Relaxed structures: YGaO3

In YGaO3, one O atom in 24 (4-fold site) was replaced by C or Ge. All runs used one cell of 40 atoms, in which the atoms and the lattice relaxed.

C substituting for O (4-fold site) in YGaO3 (Pnma), 1 in 24, spin-polarized, relaxed in HSE06:
40
Lattice="-5.5611 0 -5.281 5.5383 0 -5.2569 -0.0114 -7.5862 -5.2689" pbc="T T T"
O -1.14 -7.154 -14.204
Y 0.299 -5.69 -13.314
O -0.197 -5.69 -11.143
Ga -0.012 -3.788 -10.544
Y -2.407 -5.69 -10.441
Y 3.145 -5.69 -10.304
O 0.191 -1.893 -9.953
O -3.914 -7.172 -9.544
O 1.675 -7.172 -9.499
O -3.914 -4.208 -9.544
O 1.675 -4.207 -9.499
O -1.079 -7.18 -8.969
O -1.079 -4.199 -8.969
O 4.421 -4.225 -8.923
O -2.592 -1.897 -8.472
O 2.958 -1.896 -8.46
Y 0.337 -5.69 -7.995
Ga 2.737 -3.786 -7.876
Ga -2.814 -3.739 -7.885
Ga 2.736 -0.054 -7.873
Ga -2.813 -0.007 -7.888
Y -0.395 -1.908 -7.803
C -2.844 -5.69 -7.459
O 2.543 -5.69 -7.338
O 1.068 -3.38 -6.881
O -4.488 -3.322 -6.865
O 1.062 -0.471 -6.853
O 3.839 -3.396 -6.293
O -1.664 -3.29 -6.287
O 3.886 -0.503 -6.275
O -1.711 -0.397 -6.305
O -0.258 -5.69 -5.837
Y -3.162 -1.87 -5.359
Ga -0.022 -3.777 -5.281
Y 2.387 -1.923 -5.347
Ga 0 -0.005 -5.275
Ga 5.528 -0.016 -5.269
O 0.202 -1.9 -4.684
Y -0.384 -1.885 -2.534
O 1.08 -0.413 -1.612

C substituting for O (4-fold site) in YGaO3 (Pnma), 1 in 24, spin-polarized, relaxed in PBEsol:
40
Lattice="-5.5682 0 -5.2662 5.5504 0 -5.2474 -0.0089 -7.5708 -5.2568" pbc="T T T"
O -1.13 -7.136 -14.161
Y 0.326 -5.678 -13.287
O -0.192 -5.678 -11.126
Ga -0.006 -3.781 -10.52
Y -2.394 -5.678 -10.404
Y 3.16 -5.678 -10.293
O 0.196 -1.89 -9.92
O -3.913 -7.153 -9.532
O 1.686 -7.154 -9.486
O -3.913 -4.203 -9.532
O 1.686 -4.202 -9.486
O -1.071 -7.163 -8.938
O -1.071 -4.193 -8.938
O 4.438 -4.22 -8.894
O -2.592 -1.895 -8.459
O 2.967 -1.89 -8.45
Y 0.353 -5.678 -7.98
Ga 2.746 -3.781 -7.859
Ga -2.814 -3.738 -7.864
Ga -2.813 -0.004 -7.868
Ga 2.745 -0.047 -7.855
Y -0.405 -1.901 -7.78
C -2.835 -5.678 -7.449
O 2.546 -5.678 -7.305
O 1.067 -3.367 -6.873
O -4.498 -3.314 -6.855
O 1.062 -0.471 -6.845
O 3.845 -3.385 -6.27
O -1.671 -3.281 -6.261
O 3.889 -0.505 -6.251
O -1.715 -0.4 -6.28
O -0.259 -5.678 -5.834
Y -3.177 -1.865 -5.351
Ga -0.023 -3.77 -5.268
Y 2.382 -1.92 -5.341
Ga 0.003 -0.004 -5.264
Ga 5.536 -0.016 -5.259
O 0.205 -1.896 -4.663
Y -0.396 -1.884 -2.523
O 1.076 -0.418 -1.617

C substituting for O (4-fold site) in YGaO3 (Pnma), 1 in 24, spin-polarized, relaxed in r2SCAN:
40
Lattice="-5.5688 0 -5.286 5.5497 0 -5.2658 -0.0095 -7.586 -5.2759" pbc="T T T"
O -1.137 -7.163 -14.22
Y 0.306 -5.69 -13.326
O -0.185 -5.69 -11.146
Ga -0.008 -3.787 -10.558
Y -2.408 -5.69 -10.456
Y 3.15 -5.69 -10.328
O 0.186 -1.893 -9.975
O -3.918 -7.179 -9.558
O -3.918 -4.2 -9.558
O 1.68 -7.18 -9.514
O 1.68 -4.199 -9.514
O -1.077 -7.19 -8.978
O -1.077 -4.189 -8.978
O 4.432 -4.216 -8.934
O -2.603 -1.899 -8.472
O 2.956 -1.894 -8.462
Y 0.343 -5.69 -8.005
Ga 2.746 -3.786 -7.888
Ga -2.816 -3.744 -7.893
Ga -2.813 -0.007 -7.898
Ga 2.744 -0.049 -7.883
Y -0.393 -1.907 -7.816
C -2.84 -5.69 -7.477
O 2.559 -5.69 -7.357
O 1.074 -3.387 -6.892
O -4.494 -3.33 -6.874
O 1.065 -0.463 -6.864
O 3.849 -3.403 -6.301
O -1.664 -3.3 -6.291
O 3.895 -0.493 -6.281
O -1.71 -0.39 -6.311
O -0.248 -5.69 -5.838
Y -3.166 -1.87 -5.363
Y 2.393 -1.923 -5.353
Ga -0.021 -3.778 -5.288
Ga 0.001 -0.006 -5.282
Ga 5.539 -0.015 -5.278
O 0.196 -1.9 -4.699
Y -0.384 -1.886 -2.54
O 1.083 -0.406 -1.616

C substituting for O (4-fold site) in YGaO3 (Pnma), 1 in 24, spin-polarized, relaxed in r2SCAN+D3(BJ):
40
Lattice="-5.5517 0 -5.2692 5.5338 0 -5.2502 -0.009 -7.5634 -5.2597" pbc="T T T"
O -1.132 -7.144 -14.174
Y 0.309 -5.673 -13.283
O -0.18 -5.673 -11.109
Ga -0.008 -3.775 -10.526
Y -2.4 -5.673 -10.424
Y 3.141 -5.673 -10.301
O 0.184 -1.888 -9.947
O -3.905 -7.159 -9.529
O 1.674 -7.16 -9.487
O -3.905 -4.186 -9.529
O 1.674 -4.185 -9.487
O -1.075 -7.171 -8.947
O -1.075 -4.175 -8.947
O 4.42 -4.201 -8.905
O -2.597 -1.892 -8.445
O 2.946 -1.89 -8.435
Y 0.342 -5.673 -7.981
Ga 2.739 -3.775 -7.865
Ga -2.806 -3.733 -7.87
Ga -2.804 -0.006 -7.875
Ga 2.737 -0.049 -7.86
Y -0.391 -1.901 -7.793
C -2.827 -5.673 -7.454
O 2.555 -5.673 -7.336
O 1.072 -3.379 -6.872
O -4.48 -3.323 -6.855
O 1.063 -0.459 -6.845
O 3.84 -3.394 -6.28
O -1.66 -3.293 -6.27
O 3.883 -0.489 -6.26
O -1.703 -0.387 -6.29
O -0.243 -5.673 -5.818
Ga -0.02 -3.767 -5.271
Y -3.156 -1.865 -5.348
Y 2.387 -1.917 -5.338
Ga 0.001 -0.006 -5.266
Ga 5.523 -0.014 -5.261
O 0.193 -1.894 -4.687
Y -0.382 -1.881 -2.533
O 1.081 -0.403 -1.612

Ge substituting for O (4-fold site) in YGaO3 (Pnma), 1 in 24, relaxed in HSE06:
40
Lattice="-6.4822 0 -5.9447 5.6116 0 -5.0257 -0.4353 -7.2706 -5.4852" pbc="T T T"
O -2.421 -6.948 -14.802
Y -1.033 -5.453 -13.928
O -0.242 -3.337 -12.711
O -1.342 -5.453 -11.605
Y -3.657 -5.453 -11.358
Ga -0.818 -0.154 -10.967
Ga -0.599 -7.093 -10.837
Ga -0.599 -3.813 -10.837
O -5.182 -6.94 -10.354
Y 2.905 -5.453 -10.414
O -0.446 -1.938 -10.299
O 1.169 -6.843 -10.016
O 1.169 -4.063 -10.016
O -1.519 -6.797 -9.184
O -1.519 -4.108 -9.184
O -3.496 -1.914 -9.026
O 4.061 -3.958 -8.857
Ga -4.288 -3.583 -8.673
O 2.551 -1.722 -8.566
Ga -3.691 -0.105 -8.345
Ge -2.874 -5.453 -8.225
Ga 1.759 -0.052 -8.214
Y -0.01 -5.453 -8.115
Y -1.236 -1.967 -8.115
Ga 2.356 -3.53 -7.886
O 2.177 -5.453 -7.577
O 0.547 -3.26 -7.249
O 0.194 -0.299 -7.226
O -2.716 -0.352 -6.749
O -2.056 -3.099 -6.364
O 3.331 -3.283 -6.29
O -0.494 -5.453 -5.883
O 3.991 -0.536 -5.904
Y -3.782 -1.921 -5.632
Ga -0.382 -3.482 -5.482
Y 2.265 -1.714 -5.173
O -0.011 -1.697 -4.814
O 1.3 -3.966 -4.409
Y -0.8 -1.669 -2.629
O 0.982 -0.376 -1.763

Ge substituting for O (4-fold site) in YGaO3 (Pnma), 1 in 24, relaxed in PBEsol:
40
Lattice="-6.0955 0 -5.6035 5.638 0 -5.1317 -0.2288 -7.4123 -5.3676" pbc="T T T"
O -1.773 -7.052 -14.422
Y -0.298 -5.559 -13.745
O -0.665 -5.559 -11.488
Y -2.931 -5.559 -10.949
Ga -0.467 -0.147 -10.718
Ga -0.236 -7.279 -10.618
Ga -0.236 -3.839 -10.618
Y 3.151 -5.559 -10.251
O -4.617 -7.089 -10.017
O -0.136 -1.96 -10.019
O 1.497 -6.995 -9.687
O 1.497 -4.123 -9.687
O -1.355 -6.893 -9.123
O -1.355 -4.226 -9.123
O 4.323 -4.066 -8.819
O -3.086 -1.885 -8.782
O 2.781 -1.821 -8.546
Ga -3.76 -3.57 -8.346
Ga 2.106 -0.136 -8.11
Ge -2.607 -5.559 -7.883
Y 0.185 -5.559 -7.925
Ga 2.514 -3.651 -7.907
Y -0.923 -1.934 -7.896
O 2.387 -5.559 -7.44
O -5.219 -3.192 -7.2
O 0.738 -3.336 -7.085
O 0.648 -0.514 -6.964
O -2.303 -0.349 -6.523
O 3.563 -3.357 -6.287
O -1.901 -3.161 -6.245
O 3.966 -0.546 -6.009
O -0.314 -5.559 -5.705
Y -3.577 -1.886 -5.559
Ga -0.238 -3.559 -5.35
Y 2.29 -1.82 -5.324
O 0.092 -1.747 -4.651
O 1.479 -4.029 -4.413
Y -0.695 -1.772 -2.528
Ga 2.742 -0.055 -2.539
O 0.967 -0.37 -1.718

Ge substituting for O (4-fold site) in YGaO3 (Pnma), 1 in 24, relaxed in r2SCAN:
40
Lattice="-6.1716 0 -5.661 5.6611 0 -5.1329 -0.2553 -7.4002 -5.397" pbc="T T T"
O -1.863 -7.055 -14.511
Y -0.414 -5.55 -13.778
O -0.74 -5.55 -11.506
Y -3.039 -5.55 -11.045
Ga -0.506 -0.149 -10.774
Ga -0.266 -7.261 -10.662
Ga -0.266 -3.839 -10.662
Y 3.138 -5.55 -10.305
O -4.72 -7.081 -10.082
O -0.173 -1.962 -10.095
O 1.474 -6.996 -9.745
O 1.474 -4.104 -9.745
O -1.359 -6.897 -9.152
O -1.359 -4.204 -9.152
O 4.309 -4.046 -8.85
O -3.165 -1.9 -8.823
O 2.751 -1.8 -8.559
Ga -3.861 -3.579 -8.424
Ga 2.055 -0.121 -8.16
Ge -2.681 -5.55 -7.953
Y 0.148 -5.55 -7.959
Y -0.966 -1.943 -7.952
Ga 2.498 -3.638 -7.94
O 2.371 -5.55 -7.501
O -5.323 -3.242 -7.285
O 0.734 -3.32 -7.109
O 0.594 -0.458 -7.021
O -2.379 -0.336 -6.585
O 3.537 -3.364 -6.321
O -1.906 -3.146 -6.263
O 4.01 -0.554 -5.999
O -0.339 -5.55 -5.742
Y -3.614 -1.89 -5.596
Ga -0.251 -3.551 -5.377
Y 2.303 -1.81 -5.332
O 0.083 -1.738 -4.698
O 1.451 -4.019 -4.421
Y -0.711 -1.758 -2.555
Ga 2.753 -0.062 -2.544
O 0.989 -0.38 -1.712

Ge substituting for O (4-fold site) in YGaO3 (Pnma), 1 in 24, relaxed in r2SCAN+D3(BJ):
40
Lattice="-6.0811 0 -5.5985 5.6339 0 -5.1359 -0.2236 -7.4105 -5.3672" pbc="T T T"
O -1.76 -7.062 -14.424
Y -0.303 -5.558 -13.713
O -0.645 -5.558 -11.459
Y -2.927 -5.558 -10.941
Ga -0.454 -0.141 -10.716
Ga -0.233 -7.284 -10.619
Ga -0.233 -3.831 -10.619
Y 3.145 -5.558 -10.259
O -4.609 -7.099 -10.007
O -0.137 -1.96 -10.043
O 1.496 -7.003 -9.683
O 1.496 -4.112 -9.683
O -1.337 -6.897 -9.122
O -1.337 -4.218 -9.122
O 4.321 -4.054 -8.825
O -3.087 -1.889 -8.76
O 2.771 -1.817 -8.529
Ga -3.753 -3.57 -8.351
Ga -3.333 -0.052 -8.141
Ga 2.105 -0.135 -8.12
Ge -2.634 -5.558 -7.88
Y 0.183 -5.558 -7.931
Ga 2.525 -3.653 -7.91
Y -0.904 -1.937 -7.903
O 2.398 -5.558 -7.459
O -5.202 -3.221 -7.203
O 0.769 -3.327 -7.066
O 0.656 -0.484 -6.972
O -2.282 -0.339 -6.523
O 3.575 -3.366 -6.292
O -1.877 -3.156 -6.241
O 3.98 -0.549 -6.009
O -0.308 -5.558 -5.707
Y -3.562 -1.884 -5.565
Ga -0.23 -3.564 -5.349
Y 2.296 -1.821 -5.334
O 0.087 -1.745 -4.675
O 1.472 -4.017 -4.408
Y -0.681 -1.768 -2.536
O 0.993 -0.378 -1.699
